Relaxed structures: R-3m PtCoO2(01-12) on P63/mmc Sm(0001)

4 cells of PtCoO2(01-12) on 6 of Sm(0001), with [01-1-1] along [1-100]; the film is strained by +2.1% and −3.3% in the plane and +0.5% along its normal. The learned potential PET-MAD placed the film on the substrate, for up to three pairs of terminations. DFT then relaxed up to 6 Å on each side of the interface, with the rest of the substrate held and the rest of the film rigid, and the same atoms of each slab alone.

The interface (20 Co, 40 O, 20 Pt and 24 Sm atoms), relaxed in r2SCAN+rVV10:
104
Lattice="0 6.2897 0 -10.894 0 0 0 0 34.56" pbc="T T F"
Sm -10.892 2.089 6.883
Sm -7.261 2.089 6.883
Sm -3.63 2.089 6.883
Sm -9.077 5.234 6.883
Sm -5.445 5.234 6.883
Sm -1.814 5.234 6.883
Sm -10.889 0.001 9.667
Sm -7.257 0.001 9.667
Sm -3.626 0.001 9.667
Sm -9.073 3.146 9.667
Sm -5.442 3.146 9.667
Sm -1.81 3.146 9.667
Sm -9.084 1.075 12.511
Sm -5.436 1.075 12.511
Sm -1.81 1.131 12.551
Sm -7.26 4.188 12.616
Sm -3.622 4.18 12.596
Sm -0.009 4.186 12.6
Sm -7.258 0.083 15.437
Sm -10.778 6.265 15.491
Sm -3.73 6.255 15.487
Sm -9 3.245 15.868
Sm -5.521 3.238 15.87
Sm -1.814 3.04 15.95
O -8.689 5.691 17.131
O -5.847 5.692 17.139
O -3.17 5.848 17.531
O -0.473 5.846 17.527
Co -7.267 4.534 17.744
Pt -8.64 1.334 17.869
Pt -5.897 1.334 17.875
Co -10.051 4.588 17.857
Co -4.485 4.589 17.858
Co -1.822 4.664 17.902
Pt -3.184 1.49 18.029
Pt -0.46 1.487 18.03
O -8.646 3.37 18.361
O -5.89 3.371 18.363
O -3.153 3.454 18.485
O -0.49 3.453 18.484
O -9.972 5.097 19.843
O -7.269 5.078 19.763
O -4.565 5.098 19.845
O -1.822 5.118 19.903
Pt -7.269 0.717 20.327
Co -8.623 3.894 20.286
Co -5.914 3.895 20.286
Co -3.187 3.921 20.334
Co -0.457 3.921 20.333
Pt -9.974 0.735 20.366
Pt -4.563 0.735 20.367
Pt -1.821 0.753 20.395
O -9.987 2.699 20.84
O -7.269 2.68 20.826
O -4.551 2.699 20.841
O -1.822 2.717 20.855
O -8.626 4.373 22.133
O -5.912 4.373 22.134
O -3.187 4.376 22.167
O -0.456 4.376 22.167
Pt -8.631 0.031 22.676
Pt -5.907 0.031 22.676
Pt -3.184 0.031 22.676
Pt -0.461 0.031 22.676
Co -9.992 3.176 22.677
Co -7.268 3.176 22.677
Co -4.545 3.176 22.677
Co -1.821 3.176 22.677
O -8.629 1.988 23.204
O -5.906 1.988 23.204
O -3.182 1.988 23.204
O -0.459 1.988 23.204
O -9.992 3.666 24.497
O -7.268 3.666 24.497
O -4.545 3.666 24.497
O -1.821 3.666 24.497
Co -8.63 2.481 25.039
Co -5.907 2.481 25.039
Co -3.183 2.481 25.039
Co -0.46 2.481 25.039
Pt -9.993 5.621 24.988
Pt -7.27 5.621 24.988
Pt -4.546 5.621 24.988
Pt -1.823 5.621 24.988
O -9.992 1.29 25.537
O -7.269 1.29 25.537
O -4.545 1.29 25.537
O -1.822 1.29 25.537
O -8.628 2.945 26.901
O -5.904 2.945 26.901
O -3.181 2.945 26.901
O -0.457 2.945 26.901
Co -9.989 1.657 27.346
Co -7.266 1.657 27.346
Co -4.542 1.657 27.346
Co -1.819 1.657 27.346
Pt -8.629 4.933 27.308
Pt -5.905 4.933 27.308
Pt -3.182 4.933 27.308
Pt -0.458 4.933 27.308
O -8.628 0.54 27.849
O -5.904 0.54 27.849
O -3.181 0.54 27.849
O -0.457 0.54 27.849

The strained slab of R-3m PtCoO2(01-12) alone (20 Co, 40 O and 20 Pt atoms), relaxed in r2SCAN+rVV10:
80
Lattice="0 6.2897 0 -10.894 0 0 0 0 24" pbc="T T F"
O -8.631 5.812 6.807
O -5.908 5.812 6.807
O -3.184 5.812 6.807
O -0.461 5.812 6.807
Pt -8.632 1.424 7.344
Pt -5.908 1.424 7.344
Pt -3.185 1.424 7.344
Pt -0.461 1.424 7.344
Co -9.993 4.703 7.317
Co -7.269 4.703 7.317
Co -4.546 4.703 7.317
Co -1.823 4.703 7.317
O -8.631 3.421 7.777
O -5.908 3.421 7.777
O -3.184 3.421 7.777
O -0.461 3.421 7.777
O -9.993 5.076 9.136
O -7.27 5.076 9.136
O -4.546 5.076 9.136
O -1.823 5.076 9.136
Co -8.632 3.871 9.623
Co -5.908 3.871 9.623
Co -3.184 3.871 9.623
Co -0.461 3.871 9.623
Pt -9.994 0.728 9.663
Pt -7.27 0.728 9.663
Pt -4.547 0.728 9.663
Pt -1.823 0.728 9.663
O -9.993 2.673 10.165
O -7.27 2.673 10.165
O -4.546 2.673 10.165
O -1.823 2.673 10.165
O -8.632 4.354 11.474
O -5.908 4.354 11.474
O -3.185 4.354 11.474
O -0.461 4.354 11.474
Pt -8.632 0.011 11.998
Pt -5.909 0.011 11.998
Pt -3.185 0.011 11.998
Pt -0.462 0.011 11.998
Co -9.993 3.156 11.999
Co -7.27 3.156 11.999
Co -4.546 3.156 11.999
Co -1.823 3.156 11.999
O -8.631 1.968 12.526
O -5.907 1.968 12.526
O -3.184 1.968 12.526
O -0.46 1.968 12.526
O -9.993 3.646 13.819
O -7.27 3.646 13.819
O -4.546 3.646 13.819
O -1.823 3.646 13.819
Pt -9.994 5.601 14.309
Pt -7.271 5.601 14.309
Pt -4.547 5.601 14.309
Pt -1.824 5.601 14.309
Co -8.632 2.461 14.361
Co -5.908 2.461 14.361
Co -3.185 2.461 14.361
Co -0.461 2.461 14.361
O -9.994 1.27 14.859
O -7.27 1.27 14.859
O -4.547 1.27 14.859
O -1.823 1.27 14.859
O -8.629 2.925 16.223
O -5.906 2.925 16.223
O -3.182 2.925 16.223
O -0.459 2.925 16.223
Pt -8.63 4.913 16.63
Pt -5.906 4.913 16.63
Pt -3.183 4.913 16.63
Pt -0.459 4.913 16.63
Co -9.99 1.637 16.668
Co -7.267 1.637 16.668
Co -4.543 1.637 16.668
Co -1.82 1.637 16.668
O -8.629 0.52 17.172
O -5.906 0.52 17.172
O -3.182 0.52 17.172
O -0.459 0.52 17.172
